Relaxed structures: R-3m Sr3P2O8(01-15) on I-42d CuInS2(103)

1 cell of Sr3P2O8(01-15) on 1 of CuInS2(103), with [2-1-10] along [010]; the film is strained by +2.5% and −2.2% in the plane and +0.5% along its normal. The learned potential PET-MAD placed the film on the substrate, for up to three pairs of terminations. DFT then relaxed up to 6 Å on each side of the interface, with the rest of the substrate held and the rest of the film rigid, and the same atoms of each slab alone.

The interface (16 Cu, 16 In, 48 O, 12 P, 32 S and 18 Sr atoms), relaxed in r2SCAN+rVV10:
142
Lattice="5.4971 0 0 -2.7485 9.9401 0 0 0 56" pbc="T T F"
S 1.48 9.697 6.702
Cu 2.813 1.105 7.487
S 1.555 6.146 7.476
Cu 0.409 8.055 7.823
In 0.388 4.387 8.504
S 1.416 2.138 8.704
In 5.398 0.118 8.799
S -1.375 8.059 9.205
Cu 2.554 6.288 9.511
S 3.955 4.421 10.043
Cu 2.846 2.458 10.508
S 4.157 0.634 10.928
In -0.02 8.569 11.211
S 1.538 6.65 11.578
In 0 4.74 11.994
S 1.374 2.693 12.288
Cu 0 0.91 12.761
S -1.534 8.935 13.145
Cu 2.748 7.02 13.528
S -1.374 5.238 14.001
In 2.748 3.19 14.296
S 4.282 1.275 14.68
In 0 9.3 15.063
S 1.374 7.253 15.358
Cu 0 5.47 15.831
S 1.215 3.555 16.215
Cu 0 1.64 16.598
S -1.374 9.798 17.071
In 2.748 7.75 17.366
S -1.215 5.835 17.75
In 2.748 3.92 18.133
S 4.123 1.873 18.428
Cu 2.748 0.09 18.901
S 1.215 8.115 19.285
Cu 0 6.2 19.668
S 1.374 4.418 20.141
In 0 2.37 20.436
S 1.534 0.455 20.82
In 2.749 8.48 21.203
S -1.374 6.433 21.498
Cu 2.748 4.65 21.971
S 3.963 2.735 22.355
Cu 2.748 0.82 22.738
S 1.374 8.978 23.211
In 0 6.93 23.506
S 1.534 5.015 23.89
In 0 3.1 24.273
S 1.374 1.053 24.568
Cu 2.748 9.21 25.041
S -1.512 7.298 25.46
Cu 2.713 5.416 25.842
S 4.103 3.614 26.255
In 2.789 1.524 26.529
S 1.533 9.533 26.938
In -0.035 7.668 27.442
S 1.387 5.631 27.721
Cu 0.013 3.829 28.044
S 1.185 1.887 28.391
Cu -2.668 9.858 28.825
S -1.37 8.102 29.493
In 2.758 6.063 29.758
S 4.329 4.155 29.979
In 2.9 2.157 30.109
S 4.153 0.157 30.574
O 1.467 6.333 31.624
O 1.847 3.045 31.822
O -1.619 6.333 32.255
Sr -0.222 8.299 32.593
O 2.083 0.765 32.783
P 2.475 6.554 32.807
Sr -0.107 4.516 32.876
P 2.194 2.254 33.11
Sr 5.097 0.587 33.207
O 2.329 8.021 33.286
O 3.587 2.63 33.658
O 2.118 5.596 33.943
O 1.081 2.635 34.12
O -0.384 6.936 34.869
O 0.823 9.838 35.055
O -1.749 9.85 35.248
O -0.493 4.477 35.46
Sr 2.358 4.101 35.878
P 2.343 0.121 35.968
P -0.434 5.928 36.015
Sr 2.24 7.971 35.988
Sr -0.399 1.969 36.197
O 2.408 1.594 36.463
O -1.698 6.143 36.896
O 0.832 6.067 36.91
O -0.305 9.127 37.179
O 5.099 0.372 37.946
O 0.869 3.346 38.081
O 3.837 3.345 38.081
O 2.355 7.883 38.596
P -0.396 3.57 38.944
Sr -0.395 7.52 38.942
Sr 2.354 1.481 39.031
Sr 2.353 5.387 39.124
P 2.353 9.337 39.124
O -0.396 5.026 39.468
O -1.879 9.561 39.986
O 1.088 9.558 39.987
O -0.395 2.6 40.127
O 2.351 3.834 40.968
O -1.88 6.808 41.103
O 1.088 6.807 41.103
O 2.355 1.405 41.618
Sr 5.102 1.042 41.965
P 2.353 7.032 41.967
P 2.353 2.859 42.147
Sr -0.394 4.944 42.053
Sr -0.395 8.849 42.146
O 2.352 8.488 42.491
O 1.088 3.08 43.01
O 3.618 3.083 43.009
O 2.354 6.062 43.149
O -0.398 7.297 43.99
O 1.007 0.369 44.098
O 3.541 0.358 44.147
O -0.385 4.854 44.63
Sr 2.364 4.46 44.882
P 2.259 0.545 44.994
Sr 2.296 8.447 45.136
P -0.434 6.31 45.161
Sr -0.435 2.345 45.3
O 2.242 1.978 45.597
O -1.732 6.528 45.966
O 0.818 6.513 46.055
O -0.542 9.457 46.121
O 4.857 0.583 46.957
O 3.747 3.901 47.027
O 0.715 3.676 47.604
O 2.348 8.15 47.816
Sr 2.203 5.716 47.967
Sr -0.512 8.059 48.044
Sr 2.488 1.791 48.207
P -0.683 4.075 48.18
P 2.272 9.671 48.245
O -0.614 5.584 48.58
O 0.847 0.049 48.93
O 1.002 9.795 49.084
O 4.311 3.199 49.302

The strained slab of R-3m Sr3P2O8(01-15) alone (48 O, 12 P and 18 Sr atoms), relaxed in r2SCAN+rVV10:
78
Lattice="5.4971 0 0 -2.7485 9.9401 0 0 0 30.72" pbc="T T F"
O 3.157 3.206 6.605
O -1.792 6.543 6.842
O 1.111 6.366 6.981
O 2.587 0.824 7.333
P 2.65 2.334 7.728
Sr -0.519 4.614 7.711
P 2.433 6.677 7.67
Sr 5.255 0.694 7.922
Sr -0.277 8.29 7.872
O 2.361 8.2 8.099
O 1.247 2.729 8.29
O 3.712 2.508 8.884
O 2.581 5.827 8.962
O -0.271 6.901 9.801
O -1.62 9.847 9.853
O 0.925 9.802 9.967
O -0.281 4.431 10.309
Sr 2.395 4.065 10.613
P 2.373 0.112 10.761
Sr 2.432 7.904 10.784
P -0.306 5.86 10.919
Sr -0.409 1.934 11.03
O 2.337 1.577 11.262
O -1.587 6.036 11.77
O 0.949 6.043 11.809
O -0.457 9.11 11.965
O 5.104 0.33 12.764
O 0.874 3.304 12.899
O 3.842 3.303 12.899
O 2.36 7.841 13.414
Sr 2.36 1.439 13.849
P -0.39 3.528 13.762
Sr -0.39 7.478 13.76
Sr 2.359 5.345 13.941
P 2.358 9.295 13.942
O -0.391 4.984 14.286
O -1.874 9.519 14.804
O 1.094 9.516 14.805
O -0.39 2.558 14.945
O 2.356 3.792 15.786
O 1.094 6.765 15.921
O 3.623 6.766 15.921
O 2.36 1.363 16.436
Sr 5.107 1 16.782
P 2.358 6.99 16.784
Sr -0.389 4.902 16.871
P 2.358 2.817 16.964
Sr -0.39 8.807 16.964
O 2.358 8.446 17.308
O 1.094 3.038 17.828
O 3.623 3.042 17.826
O 2.359 6.02 17.967
O -0.393 7.255 18.808
O 1.013 0.327 18.916
O 3.547 0.316 18.965
O -0.38 4.812 19.448
Sr 2.369 4.418 19.7
P 2.265 0.503 19.812
P -0.429 6.268 19.979
Sr 2.301 8.405 19.953
Sr -0.429 2.303 20.118
O 2.247 1.936 20.415
O -1.727 6.486 20.784
O 0.823 6.471 20.873
O -0.536 9.415 20.939
O 4.862 0.541 21.775
O 3.752 3.859 21.845
O 0.72 3.634 22.422
O 2.353 8.108 22.634
Sr 2.208 5.675 22.785
Sr -0.507 8.017 22.861
Sr 2.494 1.749 23.025
P -0.677 4.033 22.998
P 2.277 9.629 23.063
O -0.609 5.542 23.398
O 0.853 0.007 23.748
O 1.008 9.753 23.902
O 4.316 3.157 24.119

The interface (16 Cu, 16 In, 48 O, 12 P, 32 S and 18 Sr atoms), relaxed in r2SCAN+rVV10:
142
Lattice="5.4971 0 0 -2.7485 9.9401 0 0 0 56" pbc="T T F"
S 1.615 1.602 6.711
S -1.238 7.577 7.525
In -2.329 9.812 7.661
S 4.051 3.594 8.413
In 3.095 5.795 8.64
Cu 2.523 1.773 8.737
S 1.226 9.82 9.215
Cu -0.121 7.92 9.507
S 1.232 6.123 10.167
In -0.005 3.933 10.367
S 1.545 2.067 10.804
In -0.043 0.182 11.177
S -1.378 8.098 11.454
Cu 2.752 6.288 11.904
S 3.963 4.375 12.324
Cu 2.748 2.46 12.708
S 4.123 0.678 13.181
In 0 8.57 13.476
S 1.534 6.655 13.859
In 0 4.74 14.243
S 1.374 2.693 14.538
Cu 0 0.91 15.011
S -1.534 8.935 15.394
Cu 2.748 7.02 15.778
S -1.374 5.238 16.251
In 2.748 3.19 16.546
S 4.282 1.275 16.929
In 0 9.3 17.313
S 1.374 7.253 17.608
Cu 0 5.47 18.081
S 1.215 3.555 18.464
Cu 0 1.64 18.848
S -1.374 9.798 19.321
In 2.748 7.75 19.615
S -1.215 5.835 19.999
In 2.748 3.92 20.383
S 4.123 1.873 20.677
Cu 2.748 0.09 21.15
S 1.215 8.115 21.534
Cu 0 6.2 21.918
S 1.374 4.418 22.391
In 0 2.37 22.685
S 1.534 0.455 23.069
In 2.749 8.48 23.453
S -1.374 6.433 23.747
Cu 2.748 4.65 24.22
S 3.963 2.735 24.604
Cu 2.748 0.82 24.988
S 1.374 8.978 25.461
In -0.065 6.963 25.821
S 1.535 5.082 26.151
In 0.014 3.143 26.487
S 1.357 1.081 26.765
Cu 2.91 9.123 27.167
S -1.475 7.272 27.886
Cu 2.59 5.436 28.167
S 4.04 3.661 28.411
In 2.703 1.588 28.787
S 1.489 9.572 28.932
Cu 0.287 3.818 29.735
In 0.289 7.587 29.714
S 1.549 5.577 30.21
Cu 4.98 0.842 30.531
S 1.274 2.041 30.711
O 0.021 8.115 31.891
O 3.854 1.149 32.112
O 2.591 8.261 32.214
O 4.017 3.708 32.535
P 1.251 7.979 32.875
Sr 1.481 0.097 33.035
Sr 1.255 4.002 32.968
P 3.997 2.28 33.13
Sr -1.554 6.242 33.055
O 1.226 6.5 33.362
O -0.192 2.053 33.943
O 2.752 2.124 34.059
O 0.97 8.886 34.083
O -1.613 7.742 34.937
O -0.243 4.807 35.058
O 2.725 4.81 35.061
O 1.218 0.234 35.559
Sr 3.988 0.611 35.902
P 3.991 4.582 35.926
Sr 1.237 6.658 36.002
Sr 1.236 2.752 36.137
P -1.548 8.727 36.107
O 4.001 3.13 36.459
O -0.275 8.501 36.956
O 2.686 8.544 36.985
O -1.51 5.544 37.116
O 1.236 4.325 37.944
O -0.026 1.352 38.079
O 2.502 1.351 38.079
O 1.24 6.754 38.594
P 1.238 1.127 38.942
Sr -1.51 7.117 38.94
Sr 3.988 3.215 39.029
P 1.239 5.3 39.122
Sr 1.239 9.25 39.122
O -1.511 9.611 39.466
O -0.026 5.079 39.985
O 2.503 5.075 39.984
O 1.239 2.096 40.125
O 3.984 0.862 40.966
O -0.026 7.83 41.101
O 2.502 7.829 41.101
O 3.988 3.292 41.616
Sr 1.238 3.655 41.962
P 1.238 7.604 41.964
P 3.987 1.838 42.144
Sr -1.51 5.788 42.144
Sr -1.509 9.693 42.051
O 1.238 6.149 42.488
O -0.245 1.613 43.007
O 2.722 1.617 43.008
O 1.239 8.574 43.147
O -1.513 7.34 43.988
O -0.322 4.339 44.144
O 2.641 4.327 44.096
O -1.5 9.783 44.628
Sr 3.998 0.237 44.88
P 3.893 4.152 44.992
Sr 1.181 6.19 45.133
P -1.549 8.327 45.159
Sr 1.199 2.352 45.298
O 3.876 2.719 45.595
O 2.65 8.109 45.964
O 3.841 5.18 46.119
O -0.297 8.124 46.053
O -0.117 0.796 47.025
O 0.994 4.114 46.955
O 2.349 1.021 47.602
O 1.233 6.487 47.814
Sr -1.627 6.577 48.042
Sr 1.088 8.92 47.965
P 0.951 0.622 48.178
Sr 4.122 2.906 48.205
P 1.157 4.966 48.243
O -1.729 9.053 48.578
O 2.481 4.647 48.928
O -0.112 4.842 49.082
O 0.448 1.498 49.3
